Relaxed structures: Hf2Ti3Rh

In Hf2Ti3Rh, every Ti atom was replaced by V, Zr or Ta. Each began in the structure of Hf2Ti3Rh, and the atoms and the lattice relaxed within its symmetry.

Hf2Ti3Rh (R-3m), relaxed in OFR2 (VASP):
{"group": "R-3m", "cell": {"a": 5.503, "c": 12.096}, "sites": [["Hf", "6c", 0, 0, 0.3758], ["Rh", "3a", 0, 0, 0], ["Ti", "9d", 0, 0.5, 0.5]]}

Hf2Zr3Rh (R-3m), relaxed in OFR2 (VASP):
{"group": "R-3m", "cell": {"a": 5.926, "c": 12.358}, "sites": [["Hf", "6c", 0, 0, 0.379], ["Rh", "3a", 0, 0, 0], ["Zr", "9d", 0, 0.5, 0.5]]}

Hf2Ta3Rh (R-3m), relaxed in PBEsol (our DFT code):
{"group": "R-3m", "cell": {"a": 5.473, "c": 12.881}, "sites": [["Hf", "6c", 0, 0, 0.375], ["Rh", "3a", 0, 0, 0], ["Ta", "9d", 0, 0.5, 0.5]]}

Hf2Ta3Rh (R-3m), relaxed in OFR2 (VASP):
{"group": "R-3m", "cell": {"a": 5.487, "c": 12.87}, "sites": [["Hf", "6c", 0, 0, 0.3753], ["Rh", "3a", 0, 0, 0], ["Ta", "9d", 0, 0.5, 0.5]]}

Hf2Zr3Rh (R-3m), held on the lattice of Hf2Ti3Rh, relaxed in r2SCAN (our DFT code):
{"group": "R-3m", "cell": {"a": 5.546, "c": 12.135}, "sites": [["Hf", "6c", 0, 0, 0.3768], ["Rh", "3a", 0, 0, 0], ["Zr", "9d", 0, 0.5, 0.5]]}

Hf2Zr3Rh (R-3m), held on the lattice of Hf2Ti3Rh, relaxed in PBEsol (our DFT code):
{"group": "R-3m", "cell": {"a": 5.48, "c": 12.058}, "sites": [["Hf", "6c", 0, 0, 0.3763], ["Rh", "3a", 0, 0, 0], ["Zr", "9d", 0, 0.5, 0.5]]}

Hf2Zr3Rh (R-3m), held on the lattice of Hf2Ti3Rh, relaxed in OFR2 (VASP):
{"group": "R-3m", "cell": {"a": 5.503, "c": 12.096}, "sites": [["Hf", "6c", 0, 0, 0.3766], ["Rh", "3a", 0, 0, 0], ["Zr", "9d", 0, 0.5, 0.5]]}
